Relaxed surfaces of NiGeB2O6 (R-3)

Miller indices refer to the conventional cell with roughly a = 4.6 Å, c = 14.2 Å. A slab's termination, or an adsorbate's site, needn't be the most stable one. Unless it was free, the lattice is the bulk crystal's, which may come from another functional.

A (10-14) slab with OH added as an adsorbate (12 B, 6 Ge, 1 H, 6 Ni and 37 O atoms, net moment 11 μB), relaxed in r2SCAN with the first 20 atoms held:
62
Lattice="4.5627 7.0872 0 -4.5627 7.0872 0 0 0 21.017" pbc="T T F"
O -0.654 6.17 5.789
O 3.908 6.171 5.788
O 0.857 2.674 5.891
O 0.857 9.761 5.891
B -0.053 7.147 6.431
B 4.51 7.147 6.431
O -1.331 3.433 6.511
O -3.193 7.272 6.47
O 1.369 7.272 6.47
O -1.331 10.52 6.51
B 0.056 3.502 6.622
Ni -2.212 5.389 6.632
Ni 2.35 5.39 6.632
B 0.056 10.589 6.622
Ge -2.349 8.925 6.762
Ge 2.214 8.925 6.762
O -0.767 8.076 7.25
O 3.796 8.076 7.25
O 0.638 4.415 7.501
O 0.638 11.502 7.5
O -1.538 5.585 8.517
O 3.024 5.596 8.519
O -2.924 9.206 8.472
O 1.654 9.188 8.484
Ni -0.011 1.195 9.248
O -3.653 6.424 9.208
B -2.285 6.464 9.248
Ni 0.005 8.297 9.248
B -2.291 10.159 9.244
O -0.907 3.072 9.289
Ge -0.016 4.76 9.262
O 0.896 6.413 9.257
B 2.265 6.435 9.28
B 2.292 10.124 9.269
O -0.92 10.185 9.256
Ge -0.007 11.847 9.252
O 1.513 3.92 10.007
O -1.648 7.442 9.978
O 1.534 10.977 10.031
O 2.893 7.369 10.068
O -0.728 5.117 10.999
O -0.633 12.186 10.997
O 0.796 1.42 11.189
O 0.82 8.545 11.236
Ge -2.165 7.754 11.698
Ni -2.191 4.206 11.819
Ge 2.294 7.572 11.793
Ni 2.212 4.145 11.905
O -3.203 6.11 11.925
O -1.272 9.478 11.95
B -0.019 13.093 11.864
O -1.332 2.165 12.042
B 0.146 9.533 11.993
B 0.07 2.24 12.081
O 1.238 5.99 12.206
B -0.253 5.836 12.28
O 3.719 6.797 12.62
O -0.849 7.081 12.602
O 0.817 10.517 12.621
O 0.766 3.111 12.812
O -0.919 4.842 13.228
H -0.27 4.066 13.311

A (10-14) slab with OH added as an adsorbate (12 B, 6 Ge, 1 H, 6 Ni and 37 O atoms, net moment 13 μB), relaxed in r2SCAN with the first 20 atoms held:
62
Lattice="4.5627 7.0872 0 -4.5627 7.0872 0 0 0 21.017" pbc="T T F"
O -0.654 6.17 5.789
O 3.908 6.171 5.788
O 0.857 2.674 5.891
O 0.857 9.761 5.891
B -0.053 7.147 6.431
B 4.51 7.147 6.431
O -1.331 3.433 6.511
O -3.193 7.272 6.47
O 1.369 7.272 6.47
O -1.331 10.52 6.51
B 0.056 3.502 6.622
Ni -2.212 5.389 6.632
Ni 2.35 5.39 6.632
B 0.056 10.589 6.622
Ge -2.349 8.925 6.762
Ge 2.214 8.925 6.762
O -0.767 8.076 7.25
O 3.796 8.076 7.25
O 0.638 4.415 7.501
O 0.638 11.502 7.5
O -1.54 5.592 8.504
O 3.033 5.593 8.525
O -2.925 9.202 8.471
O 1.656 9.189 8.486
Ni -0.019 1.199 9.241
O -3.659 6.417 9.223
O 0.906 6.425 9.23
B -2.29 6.455 9.244
Ni 0.003 8.293 9.243
B -2.289 10.154 9.242
O -0.907 3.074 9.294
Ge -0.018 4.771 9.27
B 2.272 6.44 9.272
B 2.289 10.134 9.274
O -0.918 10.177 9.261
Ge 0.005 11.835 9.258
O 1.516 3.913 10.004
O -1.663 7.439 9.976
O 1.537 10.987 10.031
O 2.894 7.374 10.072
O -0.702 5.148 10.96
O -0.643 12.176 11.008
O 0.761 1.387 11.207
O 0.791 8.53 11.248
Ge -2.19 7.715 11.692
Ge 2.285 7.562 11.79
Ni 2.217 4.135 11.882
O -1.333 9.428 11.936
B -0.04 13.077 11.884
Ni -2.26 4.172 12.003
O -3.219 6.076 11.979
B 0.076 9.479 12.01
O -1.354 2.164 12.086
B 0.049 2.22 12.089
B -0.231 5.831 12.205
O 1.26 5.995 12.179
O 3.707 6.793 12.632
O -0.858 7.051 12.594
O 0.708 10.475 12.651
O 0.765 3.095 12.809
O -0.835 4.818 13.191
H -0.147 4.039 13.285

A (10-14) slab with O added as an adsorbate (12 B, 6 Ge, 6 Ni and 37 O atoms, net moment 12 μB), relaxed in r2SCAN with the first 20 atoms held:
61
Lattice="4.5627 7.0872 0 -4.5627 7.0872 0 0 0 21.017" pbc="T T F"
O -0.654 6.17 5.789
O 3.908 6.171 5.788
O 0.857 2.674 5.891
O 0.857 9.761 5.891
B -0.053 7.147 6.431
B 4.51 7.147 6.431
O -1.331 3.433 6.511
O -3.193 7.272 6.47
O 1.369 7.272 6.47
O -1.331 10.52 6.51
B 0.056 3.502 6.622
Ni -2.212 5.389 6.632
Ni 2.35 5.39 6.632
B 0.056 10.589 6.622
Ge -2.349 8.925 6.762
Ge 2.214 8.925 6.762
O -0.767 8.076 7.25
O 3.796 8.076 7.25
O 0.638 4.415 7.501
O 0.638 11.502 7.5
O -1.54 5.624 8.516
O 3.041 5.592 8.529
O -2.915 9.187 8.479
O 1.646 9.18 8.479
Ni -0.014 1.218 9.235
O -3.659 6.438 9.247
O 0.918 6.438 9.215
B -2.28 10.141 9.248
B 2.279 10.138 9.248
O -0.916 3.074 9.271
Ge -0.016 4.78 9.263
B -2.288 6.469 9.283
B 2.281 6.456 9.259
Ni -0.003 8.292 9.271
O -0.913 10.169 9.292
Ge 0.012 11.839 9.252
O 1.527 3.908 9.994
O 2.91 7.402 10.048
O 1.518 10.993 9.99
O -1.665 7.434 10.054
O -0.675 5.093 10.943
O -0.615 12.189 11.02
O 0.759 8.491 11.309
O 0.816 1.487 11.385
Ni 2.305 4.189 11.825
Ge -2.125 7.636 11.806
Ge 2.285 7.577 11.757
Ni -2.297 4.143 11.903
B -0.036 13.113 11.898
O -1.396 2.21 12.044
B -0.04 2.329 12.05
O 1.357 5.98 12.038
O -3.221 6.097 12.005
O -1.353 9.332 12.095
B 0.076 9.453 12.126
B -0.097 5.7 12.154
O 3.709 6.846 12.622
O 0.587 3.441 12.667
O -0.847 6.787 12.7
O 0.68 10.439 12.742
O -0.298 4.522 13.16

A (10-14) slab with O added as an adsorbate (12 B, 6 Ge, 6 Ni and 37 O atoms, net moment 10 μB), relaxed in r2SCAN with the first 20 atoms held:
61
Lattice="4.5627 7.0872 0 -4.5627 7.0872 0 0 0 21.017" pbc="T T F"
O -0.654 6.17 5.789
O 3.908 6.171 5.788
O 0.857 2.674 5.891
O 0.857 9.761 5.891
B -0.053 7.147 6.431
B 4.51 7.147 6.431
O -1.331 3.433 6.511
O -3.193 7.272 6.47
O 1.369 7.272 6.47
O -1.331 10.52 6.51
B 0.056 3.502 6.622
Ni -2.212 5.389 6.632
Ni 2.35 5.39 6.632
B 0.056 10.589 6.622
Ge -2.349 8.925 6.762
Ge 2.214 8.925 6.762
O -0.767 8.076 7.25
O 3.796 8.076 7.25
O 0.638 4.415 7.501
O 0.638 11.502 7.5
O -1.531 5.592 8.521
O 3.027 5.59 8.525
O -2.914 9.201 8.482
O 1.648 9.193 8.475
Ni -0.005 1.213 9.245
O -3.659 6.426 9.223
O 0.904 6.425 9.223
Ni -0.008 8.3 9.248
B 2.279 10.15 9.243
O -0.915 3.088 9.28
Ge -0.002 4.756 9.262
B -2.291 6.45 9.258
B 2.272 6.454 9.261
B -2.282 10.147 9.267
O -0.915 10.175 9.284
Ge -0.008 11.845 9.258
O 1.527 3.908 10.033
O -1.663 7.406 10.026
O 2.902 7.419 10.017
O 1.521 11.006 9.986
O -0.657 5.11 11.008
O -0.659 12.19 11.012
O 0.762 1.444 11.242
O 0.76 8.53 11.239
Ge -2.232 7.66 11.74
Ge 2.337 7.684 11.733
Ni -2.368 4.13 11.879
B -0.069 6.025 11.882
B -0.084 13.102 11.898
O -1.378 2.265 12.008
B 0.038 2.37 12.035
Ni 2.216 4.107 11.954
O -3.253 6.076 12.005
O 1.314 6.104 11.977
O -1.38 9.311 11.989
B 0.036 9.444 12.06
O -0.872 6.846 12.618
O 3.708 6.895 12.592
O 0.623 3.37 12.677
O 0.643 10.411 12.714
O -1.653 11.391 13.538

A (10-14) slab with O added as an adsorbate (12 B, 6 Ge, 6 Ni and 37 O atoms, net moment 14 μB), relaxed in r2SCAN with the first 20 atoms held:
61
Lattice="4.5627 7.0872 0 -4.5627 7.0872 0 0 0 21.017" pbc="T T F"
O -0.654 6.17 5.789
O 3.908 6.171 5.788
O 0.857 2.674 5.891
O 0.857 9.761 5.891
B -0.053 7.147 6.431
B 4.51 7.147 6.431
O -1.331 3.433 6.511
O -3.193 7.272 6.47
O 1.369 7.272 6.47
O -1.331 10.52 6.51
B 0.056 3.502 6.622
Ni -2.212 5.389 6.632
Ni 2.35 5.39 6.632
B 0.056 10.589 6.622
Ge -2.349 8.925 6.762
Ge 2.214 8.925 6.762
O -0.767 8.076 7.25
O 3.796 8.076 7.25
O 0.638 4.415 7.501
O 0.638 11.502 7.5
O -1.529 5.59 8.527
O 3.027 5.594 8.522
O -2.914 9.199 8.483
O 1.648 9.191 8.476
Ni -0.004 1.214 9.245
O -3.657 6.426 9.224
O 0.902 6.425 9.229
Ni -0.012 8.302 9.244
B 2.279 10.147 9.245
O -0.916 3.085 9.283
Ge 0.006 4.749 9.266
B -2.289 6.449 9.261
B 2.269 6.452 9.262
B -2.289 10.154 9.268
O -0.918 10.176 9.288
Ge -0.01 11.843 9.254
O 1.525 3.918 10.024
O -1.663 7.409 10.03
O 2.9 7.414 10.022
O 1.519 11.002 9.987
O -0.659 5.104 11.017
O -0.647 12.198 11.006
O 0.745 8.517 11.244
O 0.755 1.44 11.253
Ge -2.233 7.666 11.741
Ge 2.329 7.679 11.732
Ni -2.367 4.134 11.876
B -0.076 6.017 11.891
B -0.072 13.112 11.882
O -1.396 2.247 12.008
O -3.247 6.081 12.005
O 1.31 6.093 11.999
O -1.384 9.314 12.024
B 0.022 2.36 12.054
Ni 2.246 4.134 12.082
B 0.035 9.435 12.067
O -0.876 6.845 12.624
O 3.702 6.877 12.598
O 0.593 3.346 12.713
O 0.656 10.396 12.72
O -1.546 11.534 13.595

A (10-14) slab with O2H added as an adsorbate (12 B, 6 Ge, 1 H, 6 Ni and 38 O atoms, net moment 11 μB), relaxed in r2SCAN with the first 20 atoms held:
63
Lattice="4.5627 7.0872 0 -4.5627 7.0872 0 0 0 21.017" pbc="T T F"
O -0.654 6.17 5.789
O 3.908 6.171 5.788
O 0.857 2.674 5.891
O 0.857 9.761 5.891
B -0.053 7.147 6.431
B 4.51 7.147 6.431
O -1.331 3.433 6.511
O -3.193 7.272 6.47
O 1.369 7.272 6.47
O -1.331 10.52 6.51
B 0.056 3.502 6.622
Ni -2.212 5.389 6.632
Ni 2.35 5.39 6.632
B 0.056 10.589 6.622
Ge -2.349 8.925 6.762
Ge 2.214 8.925 6.762
O -0.767 8.076 7.25
O 3.796 8.076 7.25
O 0.638 4.415 7.501
O 0.638 11.502 7.5
O -1.528 5.594 8.53
O 3.029 5.594 8.521
O -2.913 9.198 8.482
O 1.65 9.189 8.476
Ni -0.003 1.214 9.249
O -3.657 6.428 9.223
O 0.904 6.425 9.233
Ni -0.016 8.304 9.245
B 2.279 10.147 9.244
O -0.915 3.084 9.288
Ge 0.003 4.751 9.267
B 2.271 6.448 9.262
B -2.29 6.452 9.265
B -2.289 10.155 9.264
O -0.919 10.179 9.286
Ge -0.006 11.843 9.253
O 1.521 3.918 10.017
O -1.667 7.412 10.036
O 2.904 7.406 10.03
O 1.522 11.005 9.984
O -0.655 5.111 11.02
O -0.643 12.201 11.001
O 0.727 8.527 11.226
O 0.735 1.423 11.27
Ge -2.231 7.683 11.749
Ge 2.301 7.685 11.718
Ni -2.36 4.118 11.876
B -0.083 6.024 11.9
B -0.061 13.095 11.874
O -1.415 2.22 12.024
Ni 2.194 4.13 12.018
O -3.247 6.085 12.012
O 1.305 6.109 12.023
O -1.393 9.321 12.035
B 0.008 2.351 12.073
B 0.025 9.45 12.064
O -0.884 6.847 12.633
O 3.675 6.829 12.627
O 0.564 3.337 12.727
O 0.655 10.408 12.709
O -1.724 11.303 13.898
H 3.092 6.042 13.952
O 2.823 5.333 14.609

A (10-14) slab with O2H added as an adsorbate (12 B, 6 Ge, 1 H, 6 Ni and 38 O atoms, net moment 13 μB), relaxed in r2SCAN with the first 20 atoms held:
63
Lattice="4.5627 7.0872 0 -4.5627 7.0872 0 0 0 21.017" pbc="T T F"
O -0.654 6.17 5.789
O 3.908 6.171 5.788
O 0.857 2.674 5.891
O 0.857 9.761 5.891
B -0.053 7.147 6.431
B 4.51 7.147 6.431
O -1.331 3.433 6.511
O -3.193 7.272 6.47
O 1.369 7.272 6.47
O -1.331 10.52 6.51
B 0.056 3.502 6.622
Ni -2.212 5.389 6.632
Ni 2.35 5.39 6.632
B 0.056 10.589 6.622
Ge -2.349 8.925 6.762
Ge 2.214 8.925 6.762
O -0.767 8.076 7.25
O 3.796 8.076 7.25
O 0.638 4.415 7.501
O 0.638 11.502 7.5
O -1.529 5.592 8.531
O 3.029 5.592 8.524
O -2.913 9.197 8.482
O 1.647 9.192 8.475
Ni -0.002 1.215 9.249
O -3.657 6.424 9.231
O 0.903 6.428 9.224
Ni -0.015 8.303 9.238
B 2.28 10.145 9.245
O -0.916 3.086 9.283
Ge 0.008 4.75 9.263
B -2.289 6.451 9.266
B 2.27 6.451 9.259
B -2.292 10.156 9.265
O -0.92 10.176 9.292
Ge -0.01 11.842 9.259
O 1.521 3.923 10.013
O -1.663 7.412 10.036
O 2.902 7.411 10.019
O 1.52 10.997 9.994
O -0.654 5.11 11.019
O -0.633 12.187 11.02
O 0.744 8.533 11.226
O 0.757 1.442 11.258
Ge -2.236 7.674 11.747
Ge 2.334 7.674 11.729
Ni -2.329 4.133 11.863
B -0.073 6.03 11.892
B -0.063 13.12 11.873
O -1.408 2.241 12.001
Ni 2.218 4.151 12.046
O -3.237 6.075 12.013
O 1.31 6.118 11.993
B 0.017 2.361 12.071
O -1.377 9.317 12.056
B 0.027 9.41 12.054
O -0.875 6.853 12.627
O 3.712 6.878 12.59
O 0.573 3.338 12.733
O 0.669 10.363 12.746
H -0.104 10.929 13.764
O 2.682 4.553 13.911
O -0.731 11.377 14.501

A (10-14) slab with O2H added as an adsorbate (12 B, 6 Ge, 1 H, 6 Ni and 38 O atoms, net moment 11 μB), relaxed in r2SCAN with the first 20 atoms held:
63
Lattice="4.5627 7.0872 0 -4.5627 7.0872 0 0 0 21.017" pbc="T T F"
O -0.654 6.17 5.789
O 3.908 6.171 5.788
O 0.857 2.674 5.891
O 0.857 9.761 5.891
B -0.053 7.147 6.431
B 4.51 7.147 6.431
O -1.331 3.433 6.511
O -3.193 7.272 6.47
O 1.369 7.272 6.47
O -1.331 10.52 6.51
B 0.056 3.502 6.622
Ni -2.212 5.389 6.632
Ni 2.35 5.39 6.632
B 0.056 10.589 6.622
Ge -2.349 8.925 6.762
Ge 2.214 8.925 6.762
O -0.767 8.076 7.25
O 3.796 8.076 7.25
O 0.638 4.415 7.501
O 0.638 11.502 7.5
O -1.53 5.592 8.531
O 3.029 5.592 8.523
O -2.913 9.197 8.482
O 1.647 9.193 8.475
Ni -0.002 1.215 9.25
O -3.657 6.425 9.23
O 0.902 6.427 9.224
Ni -0.015 8.302 9.237
B 2.28 10.145 9.246
O -0.916 3.086 9.283
Ge 0.007 4.751 9.264
B -2.289 6.451 9.266
B 2.269 6.451 9.259
B -2.291 10.155 9.265
O -0.919 10.176 9.291
Ge -0.01 11.842 9.258
O 1.521 3.922 10.013
O -1.663 7.411 10.036
O 2.901 7.412 10.019
O 1.52 10.997 9.994
O -0.654 5.108 11.021
O -0.634 12.188 11.016
O 0.744 8.534 11.223
O 0.755 1.441 11.258
Ge -2.237 7.673 11.747
Ge 2.332 7.675 11.728
Ni -2.334 4.133 11.867
B -0.074 6.03 11.892
B -0.065 13.118 11.873
O -1.408 2.242 12.003
Ni 2.209 4.144 12.031
O -3.239 6.074 12.014
O 1.308 6.119 11.992
B 0.017 2.36 12.073
O -1.379 9.316 12.053
B 0.025 9.41 12.051
O -0.876 6.853 12.627
O 3.712 6.879 12.589
O 0.578 3.333 12.738
O 0.663 10.362 12.748
H -0.142 10.846 13.808
O 2.709 4.592 13.91
O -0.805 11.207 14.553

A (10-14) slab (12 B, 6 Ge, 6 Ni and 36 O atoms, net moment 12 μB), relaxed in r2SCAN with the first 20 atoms held:
60
Lattice="4.5627 7.0872 0 -4.5627 7.0872 0 0 0 21.017" pbc="T T F"
O -0.654 6.17 5.789
O 3.908 6.171 5.788
O 0.857 2.674 5.891
O 0.857 9.761 5.891
B -0.053 7.147 6.431
B 4.51 7.147 6.431
O -1.331 3.433 6.511
O -3.193 7.272 6.47
O 1.369 7.272 6.47
O -1.331 10.52 6.51
B 0.056 3.502 6.622
Ni -2.212 5.389 6.632
Ni 2.35 5.39 6.632
B 0.056 10.589 6.622
Ge -2.349 8.925 6.762
Ge 2.214 8.925 6.762
O -0.767 8.076 7.25
O 3.796 8.076 7.25
O 0.638 4.415 7.501
O 0.638 11.502 7.5
O -1.531 5.599 8.528
O 3.031 5.599 8.528
O -2.914 9.189 8.478
O 1.649 9.19 8.478
O -3.657 6.429 9.232
O 0.906 6.429 9.233
B -2.284 10.147 9.246
B 2.279 10.147 9.247
Ni -0.005 1.215 9.259
O -0.916 3.087 9.285
Ge -0.005 4.758 9.259
B -2.289 6.457 9.27
B 2.274 6.457 9.27
Ni -0.005 8.302 9.258
O -0.916 10.175 9.284
Ge -0.005 11.845 9.258
O 1.521 3.917 9.989
O -1.66 7.414 10.038
O 2.904 7.414 10.039
O 1.521 11.004 9.989
O -0.648 5.102 11.017
O -0.648 12.189 11.017
O 0.756 1.441 11.267
O 0.756 8.528 11.266
Ge -2.224 7.68 11.754
Ge 2.338 7.679 11.754
Ni -2.36 4.127 11.886
Ni 2.202 4.127 11.885
B -0.066 6.016 11.895
B -0.066 13.102 11.895
O -1.379 2.244 12.047
O -3.242 6.084 12.006
O 1.32 6.084 12.007
O -1.38 9.332 12.046
B 0.042 2.369 12.088
B 0.042 9.456 12.086
O -0.867 6.844 12.626
O 3.696 6.843 12.626
O 0.644 3.345 12.73
O 0.644 10.433 12.728
